Relaxed structures: Fm-3m Rh(100) on Fm-3m TiN(100)

5 cells of Rh(100) on 4 of TiN(100), with [031] along [011]; the film is strained by −0.2% and −0.2% in the plane and +0.3% along its normal. The learned potential PET-MAD placed the film on the substrate, for up to three pairs of terminations. DFT then relaxed up to 6 Å on each side of the interface, with the rest of the substrate held and the rest of the film rigid, and the same atoms of each slab alone.

The interface (N24Rh35Ti24), relaxed in r2SCAN+rVV10:
83
Lattice="5.9858 0 0 0 5.9858 0 0 0 38.4" pbc="T T F"
N 0.001 0 7.125
N 2.994 0 7.125
N 0.001 2.993 7.125
N 2.994 2.993 7.125
Ti 1.496 1.494 7.307
Ti 4.489 1.494 7.307
Ti 1.496 4.487 7.307
Ti 4.489 4.487 7.307
N 1.496 1.495 9.288
N 4.489 1.495 9.288
Ti 2.991 2.991 9.308
Ti 5.984 2.991 9.308
N 1.496 4.488 9.288
N 4.489 4.488 9.288
Ti 2.991 5.984 9.308
Ti 5.984 5.984 9.308
Ti 1.494 1.496 11.388
Ti 4.487 1.496 11.388
N -0.001 2.992 11.418
N 2.992 2.992 11.418
Ti 1.494 4.489 11.388
Ti 4.487 4.489 11.388
N -0.001 5.984 11.418
N 2.992 5.984 11.418
Ti 0.007 0 13.53
Ti 2.998 0.003 13.527
N 1.496 1.495 13.523
N 4.487 1.497 13.522
Ti 2.985 2.99 13.527
Ti 5.976 2.99 13.529
N 1.497 4.488 13.495
N 4.487 4.489 13.495
Ti 1.492 1.51 15.637
Ti 4.493 1.482 15.635
Ti 1.491 4.495 15.612
Ti 4.492 4.481 15.612
N 0.002 0.003 15.68
N 2.993 0.007 15.664
N 2.991 2.985 15.665
N 5.982 2.988 15.681
N 1.513 4.489 17.63
N 4.47 4.489 17.623
N 1.488 1.509 17.767
N 4.496 1.481 17.771
Ti 2.937 3.034 17.83
Ti 0.067 5.954 17.844
Ti 3.049 5.952 17.829
Ti 5.915 3.016 17.853
Rh 4.737 0.921 19.829
Rh 1.279 2.037 19.824
Rh 0.017 4.471 20.103
Rh 3.614 3.29 20.19
Rh 2.405 5.652 20.19
Rh 0.594 0.32 21.94
Rh 5.427 2.64 21.94
Rh 1.783 3.823 21.931
Rh 4.238 5.12 21.93
Rh 3.008 1.478 21.956
Rh 4.809 0.882 23.841
Rh 1.211 2.076 23.843
Rh 3.606 3.279 23.81
Rh 0.017 4.472 23.814
Rh 2.414 5.665 23.81
Rh 0.616 0.282 25.722
Rh 3.01 1.479 25.722
Rh 5.404 2.676 25.722
Rh 1.813 3.873 25.722
Rh 4.207 5.07 25.722
Rh 4.806 0.881 27.619
Rh 1.214 2.078 27.619
Rh 3.609 3.275 27.619
Rh 0.017 4.472 27.619
Rh 2.411 5.669 27.619
Rh 0.617 0.281 29.516
Rh 3.011 1.478 29.516
Rh 5.405 2.675 29.516
Rh 1.814 3.872 29.516
Rh 4.208 5.069 29.516
Rh 4.81 0.88 31.33
Rh 1.218 2.077 31.33
Rh 3.613 3.274 31.33
Rh 0.021 4.471 31.33
Rh 2.416 5.669 31.33

The strained slab of Fm-3m Rh(100) alone (Rh35), relaxed in r2SCAN+rVV10:
35
Lattice="5.9858 0 0 0 5.9858 0 0 0 25.6" pbc="T T F"
Rh 4.815 0.882 7.193
Rh 1.223 2.079 7.192
Rh 3.618 3.275 7.193
Rh 0.025 4.473 7.193
Rh 2.418 5.669 7.192
Rh 0.621 0.282 9.007
Rh 3.014 1.479 9.005
Rh 5.41 2.677 9.008
Rh 1.818 3.874 9.007
Rh 4.212 5.071 9.006
Rh 4.809 0.882 10.903
Rh 1.219 2.079 10.903
Rh 3.612 3.275 10.903
Rh 0.02 4.473 10.903
Rh 2.415 5.67 10.903
Rh 0.62 0.283 12.8
Rh 3.014 1.48 12.8
Rh 5.408 2.677 12.8
Rh 1.817 3.874 12.8
Rh 4.211 5.071 12.8
Rh 4.81 0.882 14.697
Rh 1.218 2.079 14.697
Rh 3.612 3.276 14.697
Rh 0.021 4.473 14.697
Rh 2.415 5.67 14.697
Rh 0.62 0.282 16.594
Rh 3.015 1.479 16.594
Rh 5.409 2.676 16.594
Rh 1.817 3.873 16.594
Rh 4.212 5.071 16.594
Rh 4.814 0.881 18.408
Rh 1.222 2.078 18.408
Rh 3.617 3.275 18.408
Rh 0.025 4.473 18.408
Rh 2.42 5.67 18.408
